Relaxed surfaces of GaKZn8Al10S24 (P1)

Miller indices refer to the conventional cell with roughly a = 9.9 Å, b = 9.9 Å, c = 9.8 Å, alpha = 87.5°, beta = 85.0°, gamma = 85.2°. A slab's termination, or an adsorbate's site, needn't be the most stable one. Unless it was free, the lattice is the bulk crystal's, which may come from another functional.

A (110) slab (20 Al, 2 Ga, 2 K, 48 S and 16 Zn atoms), relaxed in r2SCAN with the first 36 atoms held:
88
Lattice="9.7786 0 0 -0.392 13.3802 0 0 0 30.1604" pbc="T T F"
S 2.771 0.931 12.321
Al 9.054 3.601 12.307
S 7.469 7.628 12.305
Al 3.954 10.231 12.29
S 6.917 4.074 12.904
S 1.855 10.793 12.924
Zn 2.698 3.08 13.299
Zn 7.407 9.742 13.32
S 6.262 0.516 13.508
S 1.191 7.235 13.499
Ga 8.644 13.302 13.609
S 0.557 3.464 14.096
S 5.259 10.141 14.078
Al 6.154 2.594 14.437
Al 1.049 9.291 14.423
K 4.685 6.629 14.518
Zn 0.422 5.593 15.02
S 4.133 3.177 15.125
S 8.815 9.887 15.141
Zn 5.1 12.24 15.094
S 8.028 6.114 15.67
S 2.95 12.801 15.667
S 7.589 2.594 16.242
S 2.479 9.295 16.245
Zn 3.446 1.514 16.65
Zn 8.135 8.223 16.625
S 2 5.723 16.731
S 6.713 12.387 16.74
S 1.27 1.971 17.285
Al 7.559 4.662 17.273
S 5.956 8.639 17.283
Al 2.487 11.375 17.295
Al 6.938 0.985 17.748
Al 1.875 7.692 17.756
S 5.427 5.136 17.991
S 0.334 11.836 17.982
S 7.064 12.779 8.344
S 2.358 6.09 8.357
Zn 4.438 5.766 8.725
Zn 9.144 12.457 8.715
S 1.91 2.576 8.824
S 6.628 9.266 8.829
S 6.418 5.661 9.478
S 1.341 12.352 9.48
Zn 7.51 1.129 9.881
Zn 2.44 7.794 9.932
S 5.453 1.938 10.026
Al 1.912 4.454 9.971
S 0.385 8.638 10.033
Al 6.59 11.15 9.953
Al 1.608 1.091 10.413
Al 6.271 7.781 10.412
S 9.615 5.139 10.709
S 4.53 11.81 10.715
Zn 5.518 4.028 11.07
Zn 0.488 10.714 11.085
S 9.236 1.537 11.251
S 4.163 8.167 11.308
S 8.077 11.356 11.647
Al 4.891 0.529 11.709
S 3.37 4.68 11.656
Al -0.173 7.234 11.726
Zn 1.298 4.07 18.26
Zn 5.943 10.762 18.259
S 4.877 1.527 18.463
S -0.207 8.232 18.459
Al 5.384 7.227 18.948
Al 0.712 0.55 18.953
S 8.924 4.63 19.003
S 3.84 11.326 19.02
S 8.317 0.971 19.511
S 3.241 7.664 19.524
Al 4.849 3.516 19.608
Al -0.195 10.244 19.61
S 2.734 4.215 20.118
S 7.423 10.86 20.106
Zn 8.123 3.065 20.716
Zn 3.049 9.787 20.722
S 1.906 0.615 20.829
S 6.617 7.241 20.818
Ga 9.413 6.566 20.963
Al 1.502 2.717 21.23
Al 6.241 9.358 21.248
S 5.989 3.274 21.423
S 0.922 10.008 21.426
K 4.855 13.331 21.431
S 9.66 3.527 22.347
S 4.621 10.131 22.384

A (01-1) slab (20 Al, 2 Ga, 2 K, 48 S and 16 Zn atoms), relaxed in r2SCAN with the first 32 atoms held:
88
Lattice="9.897 0 0 -1.6447 14.1081 0 0 0 28.6479" pbc="T T F"
S 3.502 2.727 11.906
Al 2.027 4.456 11.936
S 7.653 9.803 11.905
Al 6.158 11.535 11.923
S -0.058 3.96 12.513
S 4.081 11.032 12.52
S 6.436 5.009 12.984
Al 4.925 6.615 12.978
S 0.661 12.071 13.007
Al -0.819 13.721 13.007
S 2.784 5.993 13.476
S 6.924 13.043 13.482
K 4.955 0.127 14.084
Ga 8.365 8.104 14.065
S 1.486 1.091 14.579
Zn -0.028 2.928 14.582
S 5.586 8.134 14.564
Zn 4.066 9.985 14.583
S 1.913 9.214 15.033
S 7.687 2.17 15.059
Zn 6.295 4.031 15.08
Zn 0.559 11.08 15.094
S 4.171 3.269 15.584
Al 2.777 5.003 15.559
S 8.302 10.333 15.62
Al 6.9 12.088 15.572
S 0.66 4.58 16.05
S 4.786 11.636 16.042
Al 1.43 0.253 16.679
S 7.039 5.585 16.695
Al 5.552 7.278 16.682
S 1.253 12.639 16.704
S 6.328 0.849 7.646
S 0.582 7.894 7.658
S 2.781 2.1 8.249
Zn 5.079 2.561 8.246
Zn -0.664 9.604 8.246
S 6.932 9.157 8.267
S 9.102 3.213 8.701
S 3.346 10.282 8.68
Zn 1.374 3.791 8.788
Zn 5.517 10.844 8.779
S 5.62 4.563 9.209
S -0.144 11.617 9.203
Al 2.015 11.866 9.345
Al 7.78 4.801 9.375
Al 6.469 0.253 9.727
Al 0.708 7.294 9.744
S 2.168 5.545 9.928
S 6.291 12.609 9.919
Al 2.775 1.274 10.342
Al 6.926 8.301 10.345
S 8.463 6.598 10.491
S 2.679 13.662 10.471
S 0.739 0.51 10.907
S 4.874 7.598 10.912
Zn 9.165 2.34 11.025
Zn 3.391 9.412 10.995
S 6.992 1.625 11.422
Zn 5.641 3.536 11.42
S 1.245 8.692 11.421
Zn -0.074 10.597 11.405
S 3.408 6.628 17.09
Al 1.948 8.424 17.121
S 7.539 13.672 17.111
Al 7.758 1.43 17.162
S 5.681 0.669 17.583
S -0.143 7.723 17.577
Zn 4.157 2.559 17.851
Zn 8.282 9.53 17.899
Zn 0.774 3.595 18.215
Zn 4.813 10.623 18.184
S 2.036 1.668 18.263
S 6.119 8.735 18.26
S 8.468 2.824 18.73
S 2.633 9.843 18.716
Al 6.921 4.531 18.798
Al 1.176 11.641 18.814
Al -0.286 6.302 19.311
Al 3.887 13.396 19.317
S 4.959 3.877 19.473
S -0.848 10.99 19.451
S 1.424 5.137 19.808
S 5.529 12.084 19.826
Ga 7.906 13.215 20.05
S 7.671 6.083 20.235
S 1.976 13.108 20.268
K 4.185 6.719 20.366

A (010) slab (20 Al, 2 Ga, 2 K, 48 S and 16 Zn atoms), relaxed in r2SCAN with the first 51 atoms held:
88
Lattice="9.7786 0 0 -0.8429 9.861 0 0 0 35.0431" pbc="T T F"
S 0.557 2.706 12.015
Zn 2.603 9.369 12.317
S 4.133 1.756 12.502
Al 6.095 8.204 12.674
S 7.589 0.54 12.833
S 0.427 9.213 13.083
Al -0.15 7.071 13.152
S 4.044 7.972 13.598
S 7.469 6.848 13.856
Zn 0.422 3.474 14.205
S 1.191 5.706 14.377
K 4.685 4.546 14.624
S 8.028 3.35 15.029
Al 7.559 1.188 15.051
Zn 1.335 0.071 15.265
S 2 2.306 15.462
Al 3.954 8.627 15.756
S 5.427 0.982 15.887
Zn 7.407 7.539 16.097
S 8.123 9.763 16.238
Al 1.049 6.423 16.515
S 1.855 8.543 16.599
S 5.259 7.253 16.904
Zn 8.135 4.082 17.226
S 8.815 6.301 17.44
Al 1.875 2.891 17.603
S 2.479 5.088 17.755
S 5.956 3.881 17.978
Al 5.359 1.745 18.056
S -0.203 2.679 18.528
S 3.221 1.514 18.773
Ga 8.644 9.744 18.907
Zn 5.1 7.933 19.135
S 6.713 0.36 19.274
S 2.95 7.893 19.936
Al 2.487 5.729 19.994
Zn 5.942 4.632 20.181
S 6.713 6.824 20.361
Al -0.273 3.337 20.724
S 0.334 5.538 20.8
Zn 3.149 2.255 21.014
S 3.863 4.447 21.184
Al 6.605 1.089 21.431
S 7.368 3.219 21.477
S 1.007 1.93 21.838
Zn 3.054 8.592 22.14
S 4.584 0.98 22.326
Al 6.546 7.427 22.497
S 7.197 9.625 22.656
S 0.878 8.436 22.907
Al 0.3 6.294 22.975
S 1.975 5.927 7.915
S 5.649 4.72 8.038
Al 1.386 3.923 8.378
Al 4.888 2.868 8.678
S 9.118 3.328 8.705
S 2.765 2.223 8.868
S 6.249 1.219 9.421
Zn 4.555 8.967 9.813
Al 2.01 6.477 10.07
S 2.373 8.706 10.075
Zn 5.478 5.415 10.207
S 6.232 7.647 10.495
Al 8.994 4.082 10.786
Ga 0.022 0.363 10.851
S -0.119 6.285 10.978
Zn 2.717 3.042 11.218
S 3.417 5.235 11.32
Al 6.17 1.91 11.611
S 6.894 4.032 11.654
S 4.48 7.185 23.343
S 7.928 6.02 23.628
Zn 0.876 2.579 24.011
S 1.623 4.894 24.151
Al 7.972 0.283 25.022
S 8.566 2.45 25.134
Zn 0.87 9.164 25.145
K 5.19 3.135 25.218
S 2.277 1.522 25.524
Al 4.476 7.79 25.585
S 5.937 0.055 25.829
Zn 7.441 6.923 25.759
S 8.568 8.826 26.146
Al 1.617 5.703 26.236
S 2.334 7.773 26.442
Zn 0.605 2.649 26.633
S 5.567 6.149 26.605
S 0.881 4.505 27.837

A (111) slab (20 Al, 2 Ga, 2 K, 48 S and 16 Zn atoms), relaxed in r2SCAN with the first 24 atoms held:
88
Lattice="13.3074 0 0 6.4686 11.7192 0 0 0 28.5821" pbc="T T F"
Al 17.022 8.981 11.785
K 13.087 0 13.919
S 9.511 0.927 13.933
S 5.921 1.814 13.881
S 4.933 5.34 13.854
S 2.217 2.578 13.989
S 11.996 3.594 13.995
S 8.434 4.422 14.026
S 14.554 6.223 13.996
S 7.327 8.006 13.95
S 17.164 9.049 13.995
S 13.381 9.846 13.999
S 9.711 10.753 13.969
S 10.913 7.155 14.062
Zn 4.344 3.279 14.727
Al 14.086 4.105 14.695
Zn 16.767 6.866 14.73
Al 9.361 8.693 14.73
Zn 15.509 10.49 14.728
Zn 11.814 11.468 14.706
Al 7.896 2.308 14.766
Al 10.473 5.046 14.846
Al 6.847 5.897 14.816
Ga 13.045 7.826 15.788
S 16.522 6.637 7.654
S 11.517 1.52 7.752
S 13.984 4.175 7.826
K 13.557 7.743 7.846
S 5.69 9.593 7.847
S 15.211 10.441 7.769
S 11.664 11.283 7.901
S 1.677 0.564 7.976
S 7.658 2.35 7.983
S 4.286 3.184 7.993
Al 7.253 0.191 8.446
Zn 17.243 11.121 8.371
Al 2.709 4.685 8.585
Al 3.866 1.118 8.72
Al 13.464 2.228 8.669
Zn 9.73 2.392 8.785
Zn 4.692 7.752 8.784
Al 7.151 10.642 9.066
Ga 6.24 3.649 9.703
S 8.709 6.428 10.807
S 11.449 9.197 10.847
S 7.351 0.172 10.922
S 13.451 1.938 10.931
S 2.772 4.827 10.926
S 12.424 5.693 10.865
S 3.914 1.221 10.976
S 9.757 2.916 11.02
S 5.181 7.45 11.033
S 14.964 8.295 11.028
S 17.452 11.048 11.025
S 7.743 10.122 11.125
Zn 11.924 3.534 11.515
Zn 10.723 7.116 11.505
Al 7.349 7.913 11.546
Al 9.393 0.803 11.626
Zn 2.236 2.668 11.611
Zn 9.989 10.798 11.599
Al 14.444 6.14 11.663
Al 13.386 9.823 11.694
S 1.651 0.496 16.563
S 11.631 1.306 16.574
S 14.087 4.105 17.01
S 7.929 2.342 17.094
Zn 10.156 2.884 17.149
S 4.381 3.008 17.104
S 10.632 5.1 17.115
S 6.837 5.875 17.091
S 9.382 8.817 17.073
S 11.917 11.217 17.09
Al 7.524 0.177 17.194
S 16.555 6.69 17.164
S 15.503 10.327 17.18
Zn 8.928 6.609 17.312
Zn 5.318 7.517 17.537
Al 3.697 0.939 17.617
Zn 17.659 11.062 17.588
Al 13.495 1.982 17.653
Al 2.895 4.522 17.955
Al 8.055 10.505 18.041
S 5.928 9.608 18.324
S 9.448 11.66 19.536
S 13.068 1.647 19.752
Zn 1.9 2.151 20.054
S 2.895 4.12 20.111
